Relaxed structures: amorphous La53Zr24Y23 oxide

A learned potential made each cell by melting and quenching, and DFT then relaxed it at 0 K.

A cell of the glass, with its volume free (La21O63Y9Zr9), relaxed in r2SCAN+rVV10:
102
Lattice="11.6445 0 0 0 11.6445 0 0 0 11.6445" pbc="T T T"
La 5.226 4.281 0.155
O 9.583 8.762 0.162
Zr 11.455 3.664 0.354
La 8.92 5.611 0.387
Y 2.759 9.696 0.405
O 11.436 5.722 0.649
La 5.841 7.954 0.848
Zr 8.277 10.362 0.766
O 3.597 2.739 1.045
O 4.134 6.144 0.999
O 0.767 10.422 1.059
La 4.969 0.799 1.159
O 6.487 2.662 1.251
O 9.974 11.502 1.408
O 9.695 3.581 1.518
La 11.354 8.151 1.64
Zr 0.336 0.686 1.742
O 2.063 7.878 1.678
O 4.507 9.931 1.804
O 7.166 0.019 1.893
O 0.638 2.836 2.083
O 7.395 5.778 2.276
O 7.614 9.123 2.34
O 2.271 0.543 2.412
La 3.47 6.677 3.218
La 6.813 3.278 3.323
La 2.797 2.809 3.417
O 10.205 7.102 3.399
Y 5.956 10.262 3.425
O 5.008 1.548 3.526
O 11.358 9.537 3.521
Y 10.561 3.02 3.583
O 11.301 0.817 3.669
La 9.203 11.367 3.745
O 1.863 5.266 3.828
O 4.657 4.508 4.014
Zr 8.457 6.139 3.998
O 8.676 1.86 4.106
La 1.782 10.663 4.118
O 8.98 4.353 4.388
O 5.585 8.421 4.528
O 2.559 8.344 4.74
O 4.123 10.659 5.017
Zr 10.814 8.384 5.066
O 6.731 11.499 5.132
O 0.126 3.579 5.332
O 6.828 5.818 5.265
O 2.859 1.274 5.353
Zr 5.016 0.917 5.483
O 9.354 9.787 5.605
Zr 1.164 5.157 5.728
O 9.255 7.136 5.738
Zr 4.031 8.807 5.884
Zr 5.149 4.963 6.004
O 5.89 2.807 6.084
O 0.499 10.003 6.105
O 0.294 7.041 6.196
La 7.303 8.304 6.248
La 8.407 2.567 6.387
O 3.021 4.611 6.418
O 4.65 6.954 6.569
O 10.125 1.232 7.172
Y 10.476 10.74 7.295
La 2.294 0.294 7.422
O 9.398 4.337 7.504
O 4.655 0.649 7.618
Y 10.187 6.354 7.658
O 3.308 9.503 7.715
O 0.533 4.981 7.843
O 7.716 6.872 7.945
O 5.546 4.75 8.096
O 6.341 9.164 8.213
La 1.297 8.449 8.335
O 10.343 8.693 8.285
La 11.157 2.937 8.49
O 1.854 2.202 8.607
Y 5.52 2.428 8.606
Y 2.593 4.418 8.591
O 7.638 2.587 8.655
O 0.582 10.894 8.688
Y 7.751 4.893 8.936
La 5.04 7.172 8.94
O 2.76 6.518 9.182
La 5.194 10.666 9.583
La 8.361 8.392 9.694
O 9.433 6.213 9.806
O 4.051 3.4 9.951
O 5.941 1.139 10.455
O 10.113 3.33 10.497
O 8.96 11.227 10.473
O 1.084 8.551 10.648
O 1.408 4.089 10.703
O 6.657 6.756 10.708
O 4.232 8.628 10.738
La 11.17 10.631 10.724
Y 2.475 2.026 10.846
O 3.318 11.589 10.949
O 7.428 4.178 10.955
La 8.157 1.956 11.113
O 6.803 9.684 11.191
O 0.356 1.447 11.447
La 1.99 6.401 11.41

A cell of the glass, with its volume free (La19O60Y9Zr9), relaxed in r2SCAN+rVV10:
97
Lattice="11.3128 0 0 0 11.3128 0 0 0 11.3128" pbc="T T T"
La 5.218 8.039 0.086
O 9.515 9.064 0.133
O 1.068 9.598 0.237
O 8.399 0.932 0.44
La 2.865 5.15 0.442
La 10.649 11.311 0.384
Y 3.264 0.532 0.767
Zr 6.575 0.359 0.913
O 5.51 5.189 0.911
O 0.399 5.013 0.973
O 7.371 7.179 1.041
O 3.058 2.729 1.22
O 3.73 9.622 1.282
O 6.446 2.488 1.411
O 1.935 7.254 1.379
Y 8.542 2.817 1.924
O 6.86 9.891 1.987
O 1.654 0.048 2.218
Y 8.71 8.654 2.158
Zr 1.955 9.289 2.229
O 10.47 1.729 2.275
O 4.959 0.423 2.4
O 10.223 6.979 2.529
O 10.267 10.193 2.52
Zr 6.439 6.069 2.565
O 5.045 7.634 2.683
Zr 0.787 6.039 2.786
La 1.269 2.569 2.888
O 8.101 4.832 2.882
O 2.499 4.939 3.039
La 4.883 2.855 3.094
Zr 5.112 9.78 3.087
O 8.096 1.355 3.641
Zr 9.812 0.352 3.764
O 7.647 7.369 3.843
O 1.325 7.689 3.868
O 11.028 4.714 3.976
O 5.458 5.052 4.029
O 3.265 9.513 3.964
Zr 9.299 5.969 4.16
O 2.888 2.125 4.49
La 3.762 6.503 4.595
O 5.97 10.034 4.887
O 11.252 1.191 4.953
O 8.871 10.322 5.058
O 5.88 2.602 5.26
O 9.635 7.522 5.52
Zr 7.417 8.485 5.741
La 7.069 0.677 5.824
O 8.94 4.797 5.833
Y 1.812 0.649 5.935
O 5.375 7.82 5.9
Y 0.591 7.885 5.929
Y 3.853 9.417 6.164
La 10.791 3.351 6.28
O 1.497 9.826 6.354
La 6.826 4.389 6.533
O 2.705 7.385 6.513
La 4.016 2.774 6.68
O 3.897 0.281 6.763
O 0.327 5.803 6.792
O 9.048 1.681 6.869
O 4.536 5.148 6.925
O 1.689 2.853 7.049
O 7.398 6.858 7.035
La 10.149 10.774 7.162
O 7.43 9.824 7.313
La 9.638 6.346 7.785
O 0.767 0.461 7.952
O 6.405 1.746 8.109
Y 5.306 7.034 8.069
O 10.512 8.618 8.095
La 2.267 5.603 8.158
O 4.166 9.053 8.444
O 10.239 3.821 8.574
La 4.987 0.016 8.938
O 3.761 2.729 9.009
O 7.034 4.456 9.009
La 1.763 9.563 8.97
Y 1.642 2.042 9.198
La 8.579 2.095 9.177
O 9.429 11.252 9.323
O 1.44 7.335 9.466
La 8.21 9.249 9.559
O 6.729 7.376 9.726
O 4.103 6.09 9.885
O 2.709 0.186 9.982
O 1.507 4.275 9.957
O 9.787 6.071 10.163
La 5.39 3.385 10.372
Zr 10.829 4.121 10.582
O 11.237 2.132 10.67
O 6.311 10.135 10.66
Y 7.752 5.665 10.782
O 5.155 1.127 10.959
O 8.87 3.754 11.242
La 11.3 7.538 11.214

A cell of the glass, with its volume free (La20O60Y8Zr9), relaxed in r2SCAN+rVV10:
97
Lattice="11.3151 0 0 0 11.3151 0 0 0 11.3151" pbc="T T T"
Y 3.873 5.609 0.003
Zr 6.148 0.25 0.059
Zr 9.091 5.926 0.076
O 8.947 3.715 0.173
O 2.381 3.979 0.261
La 4.236 8.866 0.421
O 6.836 9.602 0.396
O 5.259 3.884 0.539
Y 0.188 3.957 0.522
Y 9.266 10.107 0.48
O 4.306 11.298 0.82
O 2.376 7.159 1.142
O 10.742 2.005 1.229
O 10.827 6.119 1.463
O 11.184 10.305 1.482
Zr 8.667 2.09 1.612
O 7.92 6 1.745
O 6.755 1.269 1.781
O 5.025 6.357 1.919
O 1.903 1.314 2.116
Y 6.238 4.44 2.371
La 7.054 8.124 2.426
La 3.117 3.206 2.457
O 8.47 9.818 2.616
O 0.778 3.966 2.712
Zr 1.095 6.712 2.661
O 4.74 8.838 2.738
O 8.14 3.498 2.981
La 2.452 10.367 3.022
O 9.548 1.214 3.319
Zr 0.165 1.957 3.262
O 0.791 8.512 3.378
O 5.062 2.837 3.585
La 9.402 5.336 3.747
O 2.659 5.691 3.672
Zr 4.279 6.995 3.766
La 10.307 10.149 3.89
La 6.109 0.779 3.979
O 0.794 0.326 4.373
O 5.547 5.357 4.38
O 8.054 7.242 4.413
O 0.156 6.152 4.506
O 3.901 11.178 4.485
O 3.019 8.467 4.661
O 2.376 2.921 4.818
O 10.875 3.206 4.836
Zr 1.201 4.547 5.206
O 5.517 7.764 5.303
O 6.286 10.326 5.632
Zr 6.835 6.116 5.843
Zr 4.404 9.575 5.763
O 8.973 11.167 5.841
La 4.556 3.49 5.896
O 8.468 4.909 5.902
O 10.241 8.684 5.904
O 6.409 1.963 5.992
Y 8.022 9.067 5.973
La 9.096 2.211 6.082
La 1.19 7.911 6.168
O 2.604 5.495 6.543
La 1.875 1.018 6.628
O 0.043 4.772 6.973
O 1.441 10.061 7.08
O 4.177 11.154 7.146
O 5.749 5.119 7.257
O 7.614 7.338 7.311
O 3.692 8.39 7.359
O 10.768 1.34 7.579
O 2.995 2.769 7.661
La 6.419 0.387 7.786
La 10.441 10.289 7.775
La 9.669 6.12 7.871
Y 4.077 6.383 8.131
O 7.987 9.929 8.154
O 8.18 2.531 8.382
O 11.193 7.824 8.36
La 1.458 4.393 8.686
Y 3.205 10.027 8.765
O 2.289 0.593 9.245
O 4.26 4.465 9.392
La 7.062 8.316 9.548
Y 9.813 1.806 9.65
La 6.636 3.929 9.551
O 2.335 6.389 9.576
O 7.941 5.884 9.73
O 5.327 10.194 9.663
O 5.771 1.636 9.857
La 3.539 2.322 10.027
O 0.471 2.663 10.069
O 10.788 5.481 10.119
O 5.023 7.223 10.114
O 10.509 10.956 10.073
La 0.659 7.682 10.552
O 2.214 9.473 10.714
O 9.199 7.982 11.052
O 8.34 0.8 11.189
La 1.076 0.305 11.303

A cell of the glass, with its volume free (La21O63Y9Zr9), relaxed in r2SCAN+rVV10:
102
Lattice="11.5809 0 0 0 11.5809 0 0 0 11.5809" pbc="T T T"
O 5.418 11.091 0.112
O 6.654 7.774 0.277
Y 2.986 10.846 0.366
Zr 6.339 1.347 0.477
O 10.075 8.985 0.471
O 1.386 9.222 0.591
O 9.107 5.983 0.718
O 7.276 3.403 0.752
La 0.964 2.168 0.864
O 4.518 5.583 0.998
O 0.375 6.448 1.398
Zr 11.36 10.231 1.415
O 2.383 3.766 1.493
O 4.932 2.113 1.728
O 3.866 9.289 1.659
La 9.196 2.284 1.826
La 6.88 5.594 1.775
La 2.415 7.225 1.913
La 6.152 9.435 1.901
O 7.396 0.618 2.132
O 1.625 0.045 2.171
O 10.373 0.266 2.501
Y 10.036 7.229 2.451
O 11.259 2.948 2.907
La 3.932 3.904 3.118
O 8.136 8.668 3.054
O 10.888 9.241 3.203
O 8.432 5.984 3.533
O 5.295 7.389 3.523
O 6.386 4.108 3.656
La 3.114 10.527 3.821
La 8.825 10.658 3.845
La 6.162 1.709 3.917
O 2.761 5.705 3.928
O 2.339 8.372 3.922
Y 0.322 1.056 3.963
O 6.128 10.658 3.961
O 2.18 2.386 4.237
O 8.524 2.236 4.315
O 11.178 6.5 4.272
La 0.609 4.537 4.386
Y 8.258 4.429 4.936
Zr 3.758 7.178 5.032
La 7.088 7.609 4.976
O 1.088 10.867 5.06
O 4.193 0.509 5.17
La 0.367 8.411 5.34
O 4.338 9.218 5.703
O 4.652 3.035 5.866
Zr 5.699 10.775 5.988
O 10.009 10.99 5.98
O 6.72 0.989 6.1
O 11.464 1.664 6.102
Zr 2.972 2.094 6.072
O 10.191 4.144 6.241
O 7.456 9.669 6.229
O 5.169 6.517 6.31
O 7.96 6.012 6.435
O 2.319 7.135 6.499
La 8.87 1.607 6.62
O 1.662 3.75 6.614
O 10.003 8.131 6.857
Zr 0.398 11.348 7.02
O 2.372 0.349 7.199
O 1.034 9.461 7.471
Zr 11.465 3.239 7.601
Zr 9.086 9.811 7.56
O 7.151 3.511 7.715
Y 5.619 2.003 7.843
Y 9.774 6.183 7.787
Y 6.353 5.578 7.883
La 3.326 9.205 7.907
O 5.084 11.291 7.929
La 2.465 5.46 8.247
O 8.214 0.083 8.339
O 3.525 2.489 8.35
O 0.017 5.039 8.461
O 9.751 2.59 8.629
O 10.712 10.701 8.618
O 0.562 1.475 8.773
O 5.271 8.596 9.112
Zr 2.46 1.006 9.188
O 8.266 9.02 9.206
O 8.097 5.819 9.317
O 4.706 5.354 9.409
O 2.439 7.543 9.576
La 6.522 10.511 9.617
O 10.619 7.128 9.779
O 2.601 10.619 9.787
La 0.441 8.974 9.918
Y 10.098 0.799 9.984
O 5.906 2.164 10.131
La 8.072 3.499 10.094
O 1.914 4.371 10.326
La 4.572 7.271 10.757
Y 8.68 7.569 10.828
O 2.821 1.427 11.148
La 3.935 3.685 11.132
La 11.424 5.261 11.087
O 8.265 1.091 11.156
O 10.477 2.97 11.419
O 11.549 11.559 11.404

A cell of the glass, with its volume free (La19O60Y9Zr9), relaxed in r2SCAN+rVV10:
97
Lattice="11.3725 0 0 0 11.3725 0 0 0 11.3725" pbc="T T T"
Zr 7.352 11.237 0.006
O 9.284 0.378 0.126
O 4.866 3.323 0.075
O 0.88 11.049 0.242
O 4.813 6.433 0.625
O 0.86 5.14 0.829
O 10.459 8.23 0.796
O 7.639 9.413 0.788
O 3.9 9.37 1.175
O 1.743 2.304 1.262
Y 8.967 2.333 1.366
O 6.608 0.697 1.619
O 7.882 6.798 1.555
O 7.317 3.719 1.86
La 10.446 10.356 1.927
Y 2.459 10.999 1.888
La 10.2 6.21 2.004
La 2.408 7.34 2.054
La 5.978 7.913 2.249
La 5.192 2.497 2.318
Zr 1.264 3.912 2.507
O 3.289 4.392 2.619
O 10.34 3.629 2.664
O 1.334 9.23 2.67
O 9.236 0.812 2.887
O 3.921 0.736 3.099
O 0.909 5.892 3.35
O 0.858 0.317 3.534
O 4.088 7.472 3.606
O 9.832 9.244 3.891
O 6.432 6.077 4.002
La 7.933 4.361 4.059
La 7.362 11.368 4.075
O 9.525 6.05 4.224
O 6.549 9.165 4.189
O 6.704 2.239 4.274
Y 4.4 5.44 4.39
La 10.558 1.762 4.513
O 1.109 3.296 4.458
La 2.658 1.491 4.914
La 8.409 7.891 5.008
La 0.718 9.453 5.009
Y 0.05 5.381 5.273
O 4.257 3.337 5.503
La 4.436 9.181 5.452
O 2.397 8.104 5.724
O 9.002 0.391 5.766
O 2.763 10.784 5.918
O 10.077 3.769 6.079
O 11.133 7.401 6.165
O 5.99 0.02 6.335
O 7.002 4.375 6.271
O 0.213 0.804 6.454
Y 6.218 2.269 6.46
O 4.123 5.875 6.46
O 1.51 4.792 7.004
O 8.799 9.316 6.996
O 2.455 2.175 7.25
Zr 3.483 3.986 7.325
O 8.63 6.473 7.283
O 5.564 8.556 7.422
Zr 9.997 11.109 7.387
Y 0.412 2.889 7.591
Zr 8.563 4.304 7.575
La 2.195 7.062 7.68
O 0.062 9.64 7.747
O 8.062 2.318 7.844
La 6.043 6.306 7.908
Zr 10.067 7.797 7.853
Y 6.868 10.243 7.923
La 2.065 11.221 8.075
O 4.961 2.852 8.198
O 10.074 3.667 8.814
O 3.833 5.484 8.948
O 8.614 11.337 8.885
O 11.17 1.058 9.014
O 0.111 6.777 9
O 2.691 9.147 8.983
O 7.288 4.768 9.091
Zr 9.157 1.842 9.615
O 9.588 8.672 9.649
O 1.421 3.48 9.735
O 5.886 10.958 9.891
Y 5.005 1.742 9.987
O 2.883 1.043 10.089
O 6.744 7.465 10.108
Y 11.084 4.909 10.295
La 0.587 8.852 10.4
La 4.384 8.518 10.507
O 7.441 2.04 10.695
Zr 1.035 1.701 10.845
O 9.267 5.841 11.037
O 2.291 7.357 11.037
La 3.136 4.913 11.101
Zr 8.497 7.822 11.104
O 10.471 2.72 11.156
La 6.794 5.025 11.338

A cell of the glass, with its volume free (La20O60Y8Zr9), relaxed in r2SCAN+rVV10:
97
Lattice="11.3329 0 0 0 11.3329 0 0 0 11.3329" pbc="T T T"
O 0.231 0.816 0.068
O 4.992 3.651 0.217
La 7.337 4.233 0.297
O 6.71 6.535 0.299
O 5.88 9.443 0.306
O 3.994 1.043 0.354
O 1.585 9.543 0.371
O 9.637 3.126 0.662
O 10.263 9.752 0.837
La 1.786 2.403 0.927
O 0.712 4.727 0.981
La 8.926 0.732 1.166
O 9.374 5.868 1.18
Zr 5.157 7.611 1.192
La 8.475 8.166 1.236
La 1.721 7.13 1.44
O 3.863 5.946 1.463
O 7.214 2.032 1.851
Y 5.102 2.154 1.931
Zr 0.681 10.451 1.948
Zr 10.399 4.412 2.16
O 3.875 8.699 2.406
O 2.078 0.469 2.488
O 7.893 10.427 2.495
O 6.576 7.859 2.636
O 3.294 3.188 2.683
O 10.536 0.429 2.845
O 5.964 4.212 3.011
O 0.639 3.051 3.221
O 0.83 8.843 3.167
Zr 4.148 4.994 3.276
La 5.786 10.091 3.338
O 9.313 7.959 3.477
O 11.117 5.697 3.591
O 2.346 6.153 3.647
O 9.335 3.439 3.714
O 5.077 1.159 4.003
La 9.284 10.097 4.285
La 2.729 1.48 4.4
Zr 10.661 1.917 4.391
La 7.193 2.723 4.519
Zr 1.261 4.644 4.632
O 4.938 6.384 4.584
La 7.425 6.69 4.579
La 3.087 8.214 4.686
Y 11.086 7.499 4.803
O 8.907 1.033 4.991
O 7.106 9.033 5.14
O 0.446 0.412 5.22
O 3.151 3.981 5.252
O 4.549 9.957 5.455
O 0.248 3.228 5.845
O 9.353 6.835 5.998
O 7.055 4.571 6.076
O 0.81 5.94 6.118
O 1.276 8.855 6.094
O 6.826 1.777 6.698
O 10.097 9.842 6.705
O 2.544 0.77 6.819
La 4.703 5.366 6.79
O 3.942 7.597 6.843
Zr 5.71 8.831 6.824
La 4.962 0.623 7.023
Zr 0.93 10.745 6.984
La 10.068 4.837 7.063
La 8.834 0.526 7.292
O 6.819 7.215 7.283
O 7.123 10.297 7.579
O 9.126 2.787 7.714
Y 8.942 8.218 7.676
La 2.045 3.087 7.879
O 4.544 2.738 8.039
Y 7.053 3.556 8.148
La 1.714 7.352 8.104
O 11.216 0.581 8.346
O 2.862 5.258 8.261
O 10.641 7.066 8.486
O 5.265 9.052 8.799
O 1.591 9.763 8.799
O 0.099 4.037 8.904
O 5.56 5.154 9.118
O 4.994 0.257 9.342
O 8.596 4.734 9.52
Y 6.275 7.164 9.562
La 10.107 2.358 9.782
O 8.133 8.458 9.78
Y 6.929 10.385 9.82
O 8.947 0.086 9.997
O 6.821 2.361 10.01
Zr 4.732 2.183 10.087
O 2.743 3.059 10.135
Y 11.19 10.4 10.193
Y 3.59 5.256 10.402
La 10.669 5.743 10.401
O 1.566 6.622 10.49
La 3.634 9.934 10.491
O 4.214 7.468 10.649
